Relaxed structures: Fd-3m Ag2MoO4(110) on F-43m CdTe(110)

1 cell of Ag2MoO4(110) on 2 of CdTe(110), with [1-10] along [001]; the film is strained by −0.1% and −0.1% in the plane and +0.4% along its normal. The learned potential PET-MAD placed the film on the substrate, for up to three pairs of terminations. DFT then relaxed up to 6 Å on each side of the interface, with the rest of the substrate held and the rest of the film rigid, and the same atoms of each slab alone.

The strained slab of Fd-3m Ag2MoO4(110) alone (24 Ag, 12 Mo and 48 O atoms), relaxed in r2SCAN+rVV10:
84
Lattice="0 6.5269 0 -9.2304 0 0 0 0 33.6" pbc="T T F"
O -4.924 2.494 7.148
O -5.815 6.141 7.211
Ag -6.959 3.12 7.454
O -8.273 4.788 7.82
O -7.897 1.151 8.44
Mo -7.059 6.052 8.364
Ag -0.992 4.302 8.614
O -2.998 1.004 8.692
Ag -0.841 0.993 8.667
Mo -4.072 2.43 8.669
O -3.117 3.925 8.872
O -6.31 5.644 9.914
O -5.231 2.313 10.034
Ag -7.596 2.659 10.335
Ag -3.167 5.805 10.302
O -0.767 2.669 10.508
O -0.459 5.857 10.477
Ag -5.295 4.269 11.723
O -2.82 1.1 11.834
Ag -5.262 0.785 11.857
Mo -1.839 2.585 11.914
O -2.922 4.005 11.925
Mo -8.699 5.83 11.938
O -7.688 0.764 11.988
O -7.711 4.343 11.992
O -0.809 2.57 13.358
O -0.543 5.825 13.358
Ag -7.6 2.565 13.528
Ag -2.987 5.829 13.526
O -5.162 2.566 13.702
O -5.428 5.833 13.701
O -7.445 0.73 15.169
Ag -0.68 0.933 15.167
O -3.141 1.138 15.166
Mo -4.15 2.59 15.168
O -3.107 4.036 15.167
Ag -0.68 4.198 15.168
O -7.481 4.362 15.171
Mo -6.435 5.806 15.17
O -5.158 2.562 16.637
O -5.425 5.833 16.636
Ag -7.603 2.565 16.805
Ag -2.985 5.828 16.806
O -0.813 2.569 16.979
O -0.547 5.829 16.98
O -7.722 0.773 18.445
Ag -5.295 0.934 18.446
O -2.866 1.098 18.449
Mo -1.82 2.543 18.448
O -2.83 3.993 18.447
Ag -5.295 4.197 18.445
O -7.757 4.402 18.445
Mo -8.765 5.853 18.446
O -0.809 2.57 19.914
O -0.543 5.825 19.915
Ag -7.6 2.565 20.084
Ag -2.987 5.829 20.083
O -5.162 2.566 20.259
O -5.428 5.833 20.257
O -3.08 1.088 21.625
O -3.064 4.027 21.627
O -7.535 0.747 21.696
Mo -4.08 2.567 21.676
Mo -6.457 5.851 21.698
Ag -0.651 4.026 21.781
O -7.444 4.372 21.781
Ag -0.682 1.021 21.872
O -5.058 2.592 23.139
O -5.385 5.932 23.1
Ag -7.882 2.541 23.334
Ag -2.99 5.892 23.268
O -0.61 5.629 23.552
O -1.72 2.412 23.728
O -7.717 0.677 24.769
O -7.631 4.285 24.922
Ag -5.482 4.271 24.949
Mo -8.693 5.72 24.93
Ag -5.6 1.016 25.029
O -3.325 4.404 25.221
Mo -2.47 2.791 25.285
O -3.674 1.516 25.816
Ag -2.391 6.358 26.138
O -1.219 2.885 26.427
O -0.344 5.785 26.431
